Relaxed crystal structures

EuSnCl4 (P4/mmm), relaxed in r2SCAN+rVV10:
{"group": "P4/mmm", "cell": {"a": 4.859, "c": 6.878}, "sites": [["Eu", "1a", 0, 0, 0], ["Sn", "1d", 0.5, 0.5, 0.5], ["Cl", "4i", 0, 0.5, 0.2499]]}

LiAlCl4 (P-42c), relaxed in r2SCAN+rVV10:
{"group": "P-42c", "cell": {"a": 5.399, "c": 10.236}, "sites": [["Li", "2e", 0, 0, 0], ["Al", "2b", 0.5, 0, 0.25], ["Cl", "8n", 0.2734, 0.2354, 0.1299]]}

LiBCl4 (P-42c), relaxed in r2SCAN+rVV10:
{"group": "P-42c", "cell": {"a": 5.452, "c": 9.055}, "sites": [["Li", "2e", 0, 0, 0], ["B", "2b", 0.5, 0, 0.25], ["Cl", "8n", 0.3071, 0.2053, 0.134]]}
